Relaxed point defects in DyGaO3 (Pnma)

Each is one defect in a periodic cell, named by the atoms that it adds and removes. Nearby atoms may have rearranged, and its site needn't be the most stable one. Unless it was free, the lattice is the bulk crystal's, which may come from another functional.

O in place of one Ga atom (Dy16Ga15O49, charge -5), loosely relaxed in r2SCAN:
80
Lattice="0 0 10.4876 -5.5326 -7.5368 5.2438 5.5326 -7.5368 5.2438" pbc="T T T"
Dy -0.428 -1.855 2.651
O 1.112 -3.321 3.586
O -1.63 -3.412 4.214
O -0.073 -5.65 4.666
Ga 0.1 -3.772 5.221
Dy 3.207 -6.026 5.348
Dy -2.258 -5.734 5.342
O 0.249 -1.895 5.753
O -3.659 -7.184 6.249
O 1.805 -4.169 6.225
O 1.522 -6.872 6.689
O -0.993 -7.124 6.849
O -1.056 -4.173 6.759
O 4.295 -7.223 6.981
O -2.484 -9.442 7.252
O 2.86 -9.45 7.513
Ga -2.652 -7.55 7.831
Dy 0.34 -5.519 7.835
Ga -2.756 -3.764 7.827
Ga -2.697 -11.283 7.863
Dy -0.284 -9.41 7.908
Dy -0.329 -1.762 7.927
Ga 2.691 -11.391 7.955
Ga 2.725 -7.457 8.036
O -2.895 -5.661 8.368
O 2.537 -5.578 8.632
O -4.415 -7.968 8.768
O 1.127 -3.3 8.842
O 1.098 -10.862 8.972
O 1.114 -8.032 9.037
O -1.531 -3.434 9.322
O -1.604 -10.776 9.429
O -1.611 -7.957 9.435
O 3.889 -7.982 9.507
O -0.152 -5.65 9.983
O -0.178 -13.057 10.267
Dy -3.111 -9.414 10.385
Dy 2.439 -9.448 10.401
Ga -5.422 -7.453 10.367
Dy -2.393 -5.655 10.524
Ga 0.096 -3.786 10.472
Ga -0.047 -11.222 10.56
Ga 0.054 -7.55 10.568
Dy 3.284 -5.644 10.695
O 0.079 -1.992 11.027
O 0.236 -9.405 11.179
O -3.72 -7.215 11.32
O 1.769 -11.708 11.491
O 1.781 -7.1 11.463
O 1.715 -4.201 11.516
O 4.607 -7.079 11.862
O -1.179 -6.953 11.954
O -1.169 -4.136 12.05
O -0.991 -11.662 12.273
O -2.453 -9.438 12.481
O 2.981 -9.403 12.555
Dy 0.422 -13.395 12.668
Ga -2.669 -7.54 13.03
Dy 0.394 -5.586 12.957
Ga -2.708 -11.327 13.147
Ga 2.582 -7.626 13.281
Dy -0.383 -9.533 13.357
O 0.636 -7.694 13.603
O 2.61 -5.6 13.644
O -3.02 -5.681 13.714
O -4.259 -7.986 13.916
O 1.261 -10.795 14.216
O 4.283 -7.603 14.23
O -1.665 -7.904 14.729
O -1.682 -10.822 14.828
O -0.114 -13.138 14.944
O 2.199 -7.874 15.229
Dy -3.298 -9.212 15.614
Ga 0.069 -11.36 15.746
Ga 0.296 -7.551 15.68
Dy 2.705 -9.766 15.861
O 0.321 -9.437 16.274
O 1.745 -11.722 16.738
O -0.973 -11.775 17.384
Dy 0.186 -13.56 18.684

O in place of one Ga atom (Dy16Ga15O49, charge +2, atomic moments summing to 0.8 μB), loosely relaxed in r2SCAN:
80
Lattice="0 0 10.4876 -5.5326 -7.5368 5.2438 5.5326 -7.5368 5.2438" pbc="T T T"
Dy -0.379 -1.85 2.738
O 1.09 -3.372 3.618
O -1.669 -3.374 4.207
O -0.182 -5.668 4.686
Ga 0.008 -3.784 5.207
Dy -2.392 -5.676 5.353
Dy 3.152 -5.672 5.36
O 0.181 -1.884 5.748
O -3.756 -7.157 6.301
O 1.668 -7.144 6.272
O 1.688 -4.155 6.257
O -1.056 -7.148 6.847
O -1.076 -4.126 6.839
O 4.345 -7.122 6.979
O 2.932 -9.442 7.342
O -2.555 -9.448 7.354
Dy 0.355 -5.636 7.721
Dy -0.431 -1.979 7.848
Dy -0.362 -9.446 7.931
Ga 2.65 -7.594 7.901
Ga -2.725 -7.543 7.89
O 2.577 -5.661 8.38
O -2.933 -5.647 8.409
O 1.082 -10.925 8.896
O 1.072 -7.991 8.903
O -4.425 -7.938 8.907
O 1.095 -3.302 8.879
O -1.681 -3.351 9.436
O -1.662 -10.927 9.47
O -1.679 -7.949 9.495
O 3.836 -7.936 9.471
O -0.226 -13.149 9.906
O -0.19 -5.645 9.876
O 0.01 -0.114 10.062
Dy 2.398 -9.456 10.381
Dy -3.143 -9.438 10.386
Ga -0.003 -3.797 10.445
Ga -0.001 -11.261 10.524
Ga 0.014 -7.53 10.47
Dy -2.404 -5.639 10.543
Dy 3.152 -5.628 10.534
O 0.208 -9.41 11.08
O 0.182 -1.947 11.077
O 1.683 -11.724 11.506
O 1.683 -7.085 11.472
O 1.681 -4.148 11.494
O -3.864 -7.119 11.589
O -1.08 -11.71 12.103
O -1.013 -7.068 12.059
O 4.459 -7.147 12.106
O -1.102 -4.189 12.061
O 2.944 -9.411 12.549
O -2.594 -9.361 12.564
Dy 0.434 -13.246 12.931
Ga -2.575 -7.463 13.016
Ga 2.737 -7.515 13.02
Dy 0.4 -5.589 13.017
Ga -2.767 -11.271 13.11
Ga 2.739 -11.312 13.108
Ga -2.753 -3.794 13.117
Ga 2.78 -3.79 13.111
Dy -0.352 -9.458 13.238
O -2.984 -5.694 13.689
O 2.589 -5.666 13.667
O 1.098 -10.91 14.13
O 1.156 -7.97 14.145
O -4.716 -7.886 14.268
O -1.699 -10.885 14.715
O -1.702 -7.94 14.686
O 3.855 -7.926 14.741
O -0.177 -13.195 15.142
Ga 0.009 -15.057 15.725
Ga -0.008 -11.324 15.699
Dy 2.388 -9.476 15.682
Dy -3.147 -9.387 15.731
Ga 0.023 -7.539 15.73
O 0.179 -9.433 16.256
O 1.683 -11.708 16.752
O -1.093 -11.716 17.305
Dy 0.358 -13.142 18.229

O in place of one Ga atom (Dy16Ga15O49, charge -2, atomic moments summing to 0.9 μB), loosely relaxed in r2SCAN:
80
Lattice="0 0 10.4876 -5.5326 -7.5368 5.2438 5.5326 -7.5368 5.2438" pbc="T T T"
Dy -0.375 -1.833 2.505
Ga -2.762 -3.771 2.643
Ga 2.775 -3.785 2.637
O 1.061 -3.33 3.636
O -1.662 -3.352 4.218
O -0.197 -5.659 4.72
Ga -0.029 -0.076 5.224
Dy -2.391 -5.702 5.309
Ga -0.013 -3.736 5.262
Dy 3.188 -5.883 5.389
O 0.201 -1.902 5.928
O 1.703 -4.25 6.231
O -3.616 -7.22 6.33
O 1.652 -7.182 6.311
O -1.152 -4.267 6.797
O -0.988 -7.202 6.904
O 4.341 -7.229 7.088
O -2.563 -9.465 7.299
O 2.911 -9.458 7.329
Dy 0.376 -5.62 7.728
Ga 2.767 -3.782 7.844
Dy -0.357 -9.45 7.909
Ga -2.685 -7.566 7.919
Ga -2.767 -3.797 7.851
Ga 2.71 -7.57 7.974
Dy -0.4 -1.719 8.209
O -2.945 -5.68 8.451
O 2.516 -5.655 8.47
O 1.08 -3.355 8.82
O 1.108 -10.846 8.922
O -4.463 -7.996 8.875
O 1.079 -8.008 8.942
O -1.642 -10.813 9.441
O -1.658 -7.985 9.496
O -1.705 -3.407 9.464
O 3.789 -7.96 9.585
O -0.224 -12.974 9.697
O -0.181 -5.67 9.888
Dy 2.414 -9.473 10.421
Dy -3.181 -9.449 10.367
Ga -0.039 -11.185 10.529
Ga 0.01 -7.545 10.507
Ga 0.049 -3.819 10.463
O 0.096 -13.975 10.629
Dy 3.143 -5.66 10.589
Dy -2.359 -5.618 10.569
O 0.133 -1.994 10.92
O 0.226 -9.4 11.151
O -3.812 -7.131 11.397
O 1.648 -11.776 11.487
O 1.661 -7.094 11.532
O 1.672 -4.244 11.541
O -1.09 -11.848 12.046
O -1.081 -7.08 12.067
O 4.437 -7.14 12.096
O -1.093 -4.195 12.079
O -2.475 -9.462 12.464
O 2.947 -9.452 12.553
Dy 0.41 -13.357 12.924
Ga -2.72 -7.565 13.028
Ga 2.711 -7.54 13.103
Dy 0.372 -5.624 13.06
Dy -0.376 -9.435 13.293
O -2.931 -5.636 13.635
O 2.558 -5.631 13.722
O -4.318 -7.908 13.944
O 1.098 -10.901 14.126
O 1.02 -7.916 14.112
O -1.706 -10.869 14.705
O -1.659 -7.925 14.693
O 3.664 -7.921 14.685
O -0.203 -13.222 15.157
Dy 2.421 -9.44 15.648
Dy -3.294 -9.24 15.632
Ga -0.017 -11.338 15.688
Ga 0.001 -7.551 15.739
O 0.204 -9.455 16.239
O 1.669 -11.742 16.748
O -1.067 -11.755 17.329
Dy 0.463 -13.28 18.079

O in place of one Ga atom (Dy16Ga15O49, charge -4, atomic moments summing to 0.9 μB), loosely relaxed in r2SCAN:
80
Lattice="0 0 10.4876 -5.5326 -7.5368 5.2438 5.5326 -7.5368 5.2438" pbc="T T T"
Dy -0.42 -1.834 2.654
O 1.109 -3.333 3.588
O -1.651 -3.396 4.214
O -0.138 -5.626 4.669
Ga 0.061 -3.762 5.203
Dy -2.316 -5.706 5.341
Dy 3.211 -5.812 5.421
O 0.224 -1.879 5.73
O 1.75 -4.149 6.248
O -3.675 -7.182 6.26
O 1.496 -6.922 6.551
O -1.057 -4.152 6.78
O -1.021 -7.121 6.851
O 4.301 -7.173 6.999
O -2.489 -9.441 7.26
O 2.877 -9.455 7.481
Ga -2.672 -7.547 7.842
Dy 0.338 -5.548 7.81
Ga 2.701 -11.392 7.942
Ga -2.695 -11.289 7.854
Dy -0.291 -9.427 7.894
Dy -0.295 -1.878 7.895
Ga 2.714 -7.488 7.969
O -2.901 -5.66 8.389
O 2.516 -5.598 8.554
O -4.418 -7.964 8.787
O 1.132 -3.331 8.875
O 1.101 -10.853 8.959
O 1.108 -8.015 8.998
O -1.541 -3.464 9.34
O -1.621 -10.799 9.449
O -1.617 -7.961 9.445
O 3.858 -7.961 9.507
O -0.148 -5.672 9.974
O -0.161 -13.05 10.23
Dy -3.126 -9.412 10.371
Dy 2.442 -9.439 10.401
Ga -5.454 -7.455 10.382
Ga 0.049 -7.555 10.546
Dy -2.379 -5.68 10.542
Ga 0.086 -3.813 10.5
Ga -0.027 -11.214 10.551
Dy 3.253 -5.641 10.638
O 0.079 -2.019 11.048
O 0.246 -9.4 11.176
O -3.741 -7.209 11.339
O 1.757 -11.697 11.498
O 1.743 -7.095 11.508
O 1.714 -4.23 11.532
O 4.54 -7.049 11.877
O -1.129 -7.021 12.016
O -1.166 -4.189 12.06
O -1.033 -11.68 12.233
O -2.467 -9.441 12.479
O 2.993 -9.405 12.562
Dy 0.42 -13.382 12.695
Ga -2.695 -7.549 13.029
Dy 0.417 -5.62 12.992
Ga 2.764 -11.305 13.082
Ga -2.716 -11.302 13.162
Ga 2.676 -7.585 13.217
Dy -0.38 -9.479 13.345
O -3.033 -5.685 13.705
O 2.663 -5.608 13.675
O 0.774 -7.718 13.836
O -4.283 -8.002 13.907
O 1.228 -10.805 14.195
O 4.359 -7.696 14.188
O -1.672 -7.903 14.729
O -1.677 -10.815 14.81
O -0.14 -13.146 14.955
O 2.663 -7.808 15.241
Dy -3.327 -9.203 15.626
Ga 0.063 -11.364 15.73
Ga 0.157 -7.528 15.714
Dy 2.679 -9.791 15.839
O 0.366 -9.399 16.25
O 1.73 -11.745 16.738
O -0.974 -11.748 17.368
Dy 0.206 -13.518 18.65

Dy in place of one O atom (Dy17Ga16O47, charge +1), loosely relaxed in r2SCAN:
80
Lattice="0 0 10.4876 -5.5326 -7.5368 5.2438 5.5326 -7.5368 5.2438" pbc="T T T"
Dy -0.402 -2.051 2.686
O 1.102 -3.427 3.661
O -1.72 -3.391 4.243
O -0.189 -5.653 4.664
Ga 0.031 -7.509 5.248
Dy -2.425 -5.653 5.184
Ga 0.032 -3.796 5.248
Dy 3.228 -5.652 5.255
Ga -0.068 -0.101 5.3
O -3.868 -7.23 5.945
O 0.191 -1.964 5.887
O 1.833 -7.123 6.221
O 1.831 -4.183 6.222
O 4.514 -7.17 6.781
O -0.878 -7.019 6.865
O -0.878 -4.287 6.865
O -2.657 -9.363 7.336
O 2.983 -9.438 7.262
Dy 0.896 -5.654 7.634
Ga -3.292 -7.579 7.766
Ga 2.892 -7.612 7.836
Ga -2.755 -11.271 7.867
Ga 2.639 -11.207 7.926
Dy -0.456 -9.186 7.997
Dy -0.455 -2.119 7.998
Dy -1.671 -5.652 8.382
O 2.937 -5.653 8.383
O 1.005 -10.745 8.785
O 1.162 -7.819 8.858
O 1.161 -3.486 8.859
O -4.626 -8.169 8.974
O -1.679 -10.809 9.43
O 3.857 -7.999 9.461
O -1.651 -7.776 9.581
O -1.651 -3.529 9.582
O -0.199 -13.19 9.803
O -0.15 -5.652 9.997
Ga -0.02 -11.262 10.378
Dy -3.143 -9.376 10.369
Dy 2.368 -9.407 10.399
Ga -0.021 -0.044 10.38
Ga 0.029 -7.511 10.535
Ga 0.029 -3.794 10.537
Dy 3.136 -5.652 10.61
O 0.182 -9.368 11.024
O 0.182 -1.937 11.024
Dy -2.369 -5.652 11.118
O 1.664 -11.612 11.188
O -3.903 -7.175 11.523
O 1.683 -7.13 11.531
O 1.683 -4.174 11.532
O -1.02 -11.671 12.023
O 4.372 -7.148 12.056
O -1.062 -7.116 12.219
O -1.061 -4.189 12.22
O -2.551 -9.404 12.506
O 2.877 -9.478 12.578
Ga 2.242 -11.262 13.008
Dy 0.099 -13.187 13.149
Ga -2.644 -11.23 13.08
Ga 2.778 -7.572 13.111
Dy 0.467 -5.653 13.06
Dy -0.404 -9.254 13.172
Ga -2.895 -7.634 13.17
O -3.022 -5.652 13.524
O 2.658 -5.653 13.631
O -4.527 -8.097 14.03
O 1.102 -7.879 14.148
O 0.905 -10.674 14.216
O -1.676 -10.844 14.703
O 3.853 -8.034 14.674
O -1.72 -7.914 14.73
O -0.173 -13.19 15.291
Dy 2.388 -9.466 15.613
Dy -3.164 -9.435 15.644
Ga -0.068 -11.205 15.786
O 0.189 -9.342 16.373
O 1.63 -11.665 16.766
O -1.16 -11.693 17.299
Dy 0.268 -13.189 18.16

Dy in place of one O atom (Dy17Ga16O47, charge +3), loosely relaxed in r2SCAN:
80
Lattice="0 0 10.4876 -5.5326 -7.5368 5.2438 5.5326 -7.5368 5.2438" pbc="T T T"
Dy -0.401 -2.005 2.691
O 1.087 -3.399 3.642
O -1.734 -3.401 4.256
O -0.194 -5.653 4.692
Dy -2.448 -5.655 5.197
Dy 3.24 -5.652 5.246
Ga -0.017 -3.78 5.221
O 0.184 -1.946 5.833
O -3.902 -7.134 6.202
O 1.801 -7.142 6.201
O 1.8 -4.162 6.202
O 4.486 -7.157 6.799
O -1.039 -7.052 6.853
O -1.043 -4.254 6.853
O -2.596 -9.43 7.278
O 2.952 -9.419 7.309
Dy 0.917 -5.652 7.516
Ga -3.119 -7.733 7.81
Ga -2.758 -11.298 7.864
Ga 2.668 -11.218 7.924
Ga 2.896 -7.583 7.853
Dy -0.392 -9.31 7.964
Dy -0.39 -1.993 7.965
Dy -1.562 -5.654 8.398
O 2.856 -5.652 8.399
O 1.062 -10.804 8.892
O -4.56 -8.066 8.922
O 1.11 -7.829 8.851
O 1.109 -3.476 8.85
O -1.67 -10.835 9.433
O -1.773 -7.759 9.419
O -1.777 -3.549 9.414
O 3.875 -7.989 9.457
O -0.151 -13.19 9.882
O -0.187 -5.653 10.061
Ga -0.015 -11.262 10.446
Dy -3.155 -9.422 10.411
Dy 2.377 -9.369 10.359
Ga -0.017 -0.044 10.446
Ga 5.486 -7.579 10.512
Ga 0.034 -7.514 10.53
Ga 0.033 -3.791 10.528
Dy 3.153 -5.651 10.613
O 0.164 -9.367 11.015
O 0.16 -1.939 11.011
Dy -2.458 -5.654 11.091
O 1.632 -11.712 11.449
O 1.684 -7.125 11.516
O 1.684 -4.177 11.516
O -3.922 -7.204 11.553
O -1.046 -11.686 12.042
O 4.408 -7.141 12.068
O -1.093 -7.148 12.157
O -1.094 -4.156 12.155
O 2.939 -9.408 12.517
O -2.578 -9.423 12.552
Dy 0.256 -13.19 13.045
Ga 2.418 -11.103 13.048
Dy 0.431 -5.652 13.04
Ga -2.635 -11.258 13.096
Ga 2.776 -7.541 13.108
Dy -0.4 -9.3 13.181
Ga -2.863 -7.624 13.168
O -2.996 -5.653 13.513
O 2.632 -5.651 13.632
O -4.47 -8.038 14.135
O 1.09 -7.906 14.13
O 0.976 -10.78 14.162
O -1.657 -10.853 14.701
O 3.862 -8.007 14.676
O -1.733 -7.905 14.744
O -0.159 -13.19 15.218
Dy -3.156 -9.471 15.606
Dy 2.378 -9.422 15.655
Ga -0.015 -7.525 15.709
Ga -0.045 -11.265 15.754
O 0.185 -9.359 16.319
O 1.611 -11.639 16.796
O -1.125 -11.699 17.311
Dy 0.272 -13.189 18.224

Dy in place of one O atom (Dy17Ga16O47, charge +5), loosely relaxed in r2SCAN:
80
Lattice="0 0 10.4876 -5.5326 -7.5368 5.2438 5.5326 -7.5368 5.2438" pbc="T T T"
Dy -0.359 -1.971 2.747
O 1.124 -3.437 3.59
O -1.619 -3.505 4.243
O -0.087 -5.726 4.717
Ga 0.063 -3.821 5.215
Dy -2.316 -5.726 5.31
Dy 3.091 -5.582 5.293
O 0.195 -1.907 5.614
O -3.855 -7.258 6.157
O 1.725 -7.125 6.283
O 1.726 -4.127 6.264
O 4.317 -7.269 6.683
O -1.059 -7.118 6.85
O -0.98 -4.172 6.873
O -2.405 -9.48 7.134
O 2.936 -9.477 7.567
Dy 0.452 -5.654 7.738
Ga -2.613 -3.82 7.689
Dy -0.318 -1.808 7.715
Ga -2.7 -7.525 7.829
Ga 2.816 -7.47 7.935
Dy -0.226 -9.341 8.315
O -3.096 -5.639 8.425
O 2.657 -5.574 8.426
O -4.358 -8.04 8.751
O 1.134 -10.977 8.941
O 1.179 -7.805 8.924
O 1.03 -3.304 8.866
O 3.923 -7.936 9.431
O -1.668 -10.902 9.481
O -1.647 -7.911 9.46
O -0.188 -5.59 9.873
O -0.211 -13.17 10.038
Dy 2.502 -9.464 10.284
Dy -3.132 -9.408 10.389
Ga -5.449 -7.52 10.377
Ga 0.053 -11.321 10.537
Ga 0.112 -7.434 10.49
Ga 0.152 -3.834 10.543
Dy -2.305 -5.766 10.565
Dy 3.232 -5.74 10.589
O 0.229 -9.38 10.857
O -0.07 -1.924 10.942
O -3.799 -7.223 11.433
O 1.79 -4.14 11.464
O 1.673 -11.776 11.578
O 1.662 -7.085 11.566
O 4.505 -7.152 11.986
O -1.064 -4.198 12.027
O -1.027 -7.186 12.1
O -0.938 -11.576 12.239
O 3.013 -9.462 12.427
O -2.636 -9.4 12.599
Dy 0.342 -13.448 12.753
Dy -0.432 -9.235 12.969
Dy 0.37 -5.616 13.048
Ga -2.728 -11.289 13.102
Ga 2.733 -7.626 13.07
Ga -2.765 -7.503 13.075
Ga -2.733 -3.867 13.139
Ga 2.769 -3.866 13.176
O -2.911 -5.729 13.703
O 2.55 -5.741 13.675
O -4.49 -7.884 14.035
O 1.167 -8.283 14.23
O 3.953 -7.925 14.512
O -1.528 -10.743 14.706
O -1.644 -7.976 14.744
O 2.978 -10.949 14.76
O -0.139 -13.261 14.948
Dy 0.827 -11.42 15.165
Dy -3.434 -9.254 15.41
Ga 5.472 -7.512 15.605
Ga 0.072 -7.595 15.747
Dy 2.803 -9.073 15.925
Ga -1.24 -10.284 16.44
O 0.399 -9.489 16.481
O 1.697 -11.985 16.914
O -1.128 -11.863 17.343
Dy 0.371 -13.244 18.304

Dy in place of one O atom (Dy17Ga16O47, charge -1), loosely relaxed in r2SCAN:
80
Lattice="0 0 10.4876 -5.5326 -7.5368 5.2438 5.5326 -7.5368 5.2438" pbc="T T T"
Dy -0.399 -2.018 2.67
O 1.099 -3.389 3.664
O -1.687 -3.347 4.215
O -0.186 -5.652 4.651
Ga 0.046 -7.511 5.246
Ga 0.045 -3.793 5.247
Dy -2.374 -5.652 5.348
Dy 3.24 -5.652 5.327
O -3.83 -7.326 5.804
O 0.183 -1.951 5.88
O 1.842 -7.15 6.201
O 1.842 -4.155 6.202
O 4.567 -7.161 6.798
O -0.855 -7.037 6.856
O -0.855 -4.268 6.857
O 2.991 -9.44 7.251
O -2.674 -9.349 7.339
Dy 0.805 -5.653 7.648
Ga -3.284 -7.512 7.656
Ga 2.887 -7.597 7.812
Ga -2.759 -11.27 7.898
Ga 2.643 -11.227 7.952
Dy -0.472 -9.165 7.991
Dy -0.472 -2.139 7.992
O 2.932 -5.653 8.349
Dy -1.728 -5.653 8.573
O 0.968 -10.738 8.731
O 1.185 -7.864 8.861
O 1.186 -3.44 8.862
O -4.64 -8.113 8.959
O -1.69 -10.781 9.45
O 3.848 -7.964 9.458
O -1.631 -7.772 9.591
O -1.631 -3.534 9.592
O -0.225 -13.19 9.785
O 0.107 -5.653 9.971
Ga -0.024 -11.26 10.359
Dy 2.361 -9.389 10.386
Dy -3.159 -9.325 10.353
Ga -0.023 -0.044 10.361
Ga 0.038 -7.494 10.542
Ga 0.038 -3.811 10.543
Ga 5.441 -7.64 10.562
Dy 3.059 -5.653 10.567
O 1.702 -11.516 11.047
O 0.179 -9.357 11.012
O 0.18 -1.948 11.012
Dy -2.457 -5.652 11.071
O -3.917 -7.2 11.537
O 1.693 -7.148 11.567
O 1.694 -4.157 11.567
O -0.965 -11.681 12.041
O 4.349 -7.166 12.084
O -1.052 -7.114 12.195
O -1.051 -4.191 12.196
O -2.541 -9.403 12.496
O 2.859 -9.493 12.583
Ga 2.249 -11.33 12.898
Ga -2.645 -11.246 13.056
Ga 2.774 -7.57 13.142
Dy 0.444 -5.653 13.05
Dy -0.399 -9.287 13.157
Ga -2.889 -7.615 13.195
Dy 0.18 -13.189 13.305
O -3.056 -5.652 13.557
O 2.625 -5.652 13.697
O -4.564 -8.103 13.975
O 0.891 -10.73 14.203
O 1.099 -7.916 14.151
O -1.684 -10.88 14.702
O 3.843 -8.062 14.694
O -1.686 -7.958 14.703
O -0.245 -13.19 15.412
Dy -3.172 -9.453 15.629
Dy 2.373 -9.517 15.596
Ga -0.092 -11.202 15.806
O 0.182 -9.354 16.366
O 1.614 -11.641 16.781
O -1.183 -11.676 17.328
Dy 0.257 -13.19 18.15

Dy in place of one O atom (Dy17Ga16O47, charge -3, atomic moments summing to 1.8 μB), loosely relaxed in r2SCAN:
80
Lattice="0 0 10.4876 -5.5326 -7.5368 5.2438 5.5326 -7.5368 5.2438" pbc="T T T"
Dy -0.413 -2.029 2.731
Ga -2.776 -3.882 2.775
O 1.113 -3.46 3.647
O -1.664 -3.361 4.264
O -0.27 -5.663 4.743
Dy 3.142 -5.624 5.273
Ga -0.014 -3.803 5.283
Ga -0.031 -7.481 5.36
O 0.107 -1.942 5.722
Dy -2.385 -5.519 5.787
O -3.915 -7.235 6.142
O 1.68 -4.218 6.222
O 1.712 -7.047 6.259
O 4.332 -7.203 6.68
O -0.954 -4.137 6.92
O -1.044 -7.101 7.005
O 2.936 -9.511 7.333
O -2.549 -9.438 7.268
Ga 2.792 -7.535 7.825
Dy 0.426 -5.594 7.8
Ga -2.827 -7.642 7.894
Dy -0.439 -2.068 7.917
O -3.075 -5.812 7.981
Dy -0.418 -9.346 8.065
O 2.638 -5.661 8.401
O -4.489 -8.12 8.742
O 1.026 -10.83 8.793
O 1.128 -7.891 8.778
O 1.067 -3.466 8.903
O 3.885 -8.041 9.325
O -1.721 -10.898 9.431
O -1.759 -7.957 9.547
Dy -3.211 -4.511 9.596
O -1.574 -3.125 9.649
O -0.244 -13.195 9.903
O -0.325 -5.646 9.886
Dy 2.386 -9.418 10.259
Ga 5.487 -7.573 10.334
Ga -0.043 -11.271 10.396
Dy -3.243 -9.453 10.414
Ga 0.256 -7.438 10.388
Ga -0.014 -0.049 10.406
Dy 3.322 -5.519 10.512
Ga -0.059 -3.833 10.562
O 0.146 -9.355 10.849
O 0.167 -1.934 11.128
O 1.592 -11.549 11.338
O -4.026 -7.326 11.298
O 1.943 -7.098 11.257
Dy -2.199 -6.322 11.289
O 1.704 -4.175 11.498
O 4.468 -7.018 11.943
O -1.146 -11.795 11.966
O -0.437 -7.169 12.083
O 3.032 -9.298 12.343
O -1.015 -4.312 12.258
O -2.67 -9.567 12.474
Dy 0.285 -13.297 12.779
Ga 2.856 -7.491 12.936
Ga 1.579 -10.471 12.986
Ga -2.736 -11.336 13.063
Dy -0.672 -9.037 13.103
Dy 0.544 -5.609 13.192
Ga -2.824 -7.295 13.632
O 2.719 -5.631 13.574
O -4.507 -8.098 14.131
O 1.126 -7.79 14.177
O -3.209 -5.525 14.254
O 3.895 -7.893 14.548
O -1.776 -10.88 14.712
O -0.149 -13.306 14.905
O -1.674 -8.062 15.001
Ga -0.019 -10.932 15.603
Dy -3.265 -9.502 15.651
Dy 2.461 -9.11 15.7
O 0.281 -9.22 16.515
O 1.893 -12.184 17.04
O -1.024 -11.653 17.268
Dy 0.339 -13.205 18.222
Ga -2.698 -11.287 18.294

Dy in place of one O atom (Dy17Ga16O47, charge +2, atomic moments summing to 1 μB), loosely relaxed in r2SCAN:
80
Lattice="0 0 10.4876 -5.5326 -7.5368 5.2438 5.5326 -7.5368 5.2438" pbc="T T T"
Dy -0.404 -2.027 2.694
O 1.097 -3.409 3.651
O -1.733 -3.402 4.257
O -0.187 -5.653 4.667
Ga 0.013 -7.516 5.234
Dy -2.431 -5.652 5.178
Dy 3.223 -5.653 5.247
Ga 0.014 -3.789 5.233
O 0.19 -1.95 5.854
O -3.902 -7.159 6.088
O 1.813 -7.131 6.215
O 1.813 -4.174 6.215
O 4.491 -7.163 6.79
O -0.943 -7.033 6.85
O -0.942 -4.273 6.851
O -2.623 -9.388 7.307
O 2.967 -9.429 7.286
Dy 0.902 -5.653 7.587
Ga -3.201 -7.657 7.793
Ga -2.758 -11.283 7.862
Ga 2.655 -11.214 7.924
Ga 2.89 -7.595 7.851
Dy -0.42 -9.249 7.977
Dy -0.42 -2.056 7.977
Dy -1.61 -5.653 8.382
O 2.89 -5.653 8.397
O 1.037 -10.775 8.847
O -4.592 -8.11 8.946
O 1.138 -7.831 8.854
O 1.138 -3.474 8.855
O -1.677 -10.822 9.429
O 3.866 -8.002 9.462
O -1.69 -7.781 9.51
O -1.691 -3.525 9.51
O -0.184 -13.189 9.843
O -0.169 -5.652 10.024
Ga -0.026 -11.261 10.415
Dy -3.147 -9.401 10.393
Dy 2.369 -9.392 10.382
Ga -0.024 -0.044 10.414
Ga 5.477 -7.601 10.526
Ga 0.021 -7.518 10.526
Ga 0.019 -3.786 10.525
Dy 3.142 -5.652 10.61
O 0.174 -9.373 11.027
O 0.174 -1.931 11.026
Dy -2.405 -5.652 11.104
O 1.629 -11.683 11.331
O -3.911 -7.185 11.536
O 1.682 -7.134 11.521
O 1.681 -4.171 11.521
O -1.042 -11.679 12.034
O 4.39 -7.145 12.061
O -1.077 -7.134 12.193
O -1.077 -4.17 12.193
O -2.565 -9.412 12.53
O 2.91 -9.455 12.551
Ga 2.331 -11.187 13.036
Dy 0.448 -5.653 13.04
Dy 0.184 -13.189 13.065
Ga -2.643 -11.247 13.094
Ga 2.776 -7.56 13.105
Dy -0.404 -9.278 13.182
Ga -2.877 -7.626 13.168
O -3.01 -5.652 13.516
O 2.644 -5.653 13.625
O -4.495 -8.066 14.09
O 1.098 -7.896 14.138
O 0.94 -10.733 14.189
O -1.668 -10.841 14.706
O 3.857 -8.02 14.672
O -1.732 -7.903 14.744
O -0.166 -13.19 15.233
Dy -3.163 -9.451 15.625
Dy 2.385 -9.441 15.636
Ga -0.057 -11.241 15.771
O 0.189 -9.355 16.341
O 1.621 -11.656 16.78
O -1.143 -11.698 17.305
Dy 0.269 -13.189 18.196
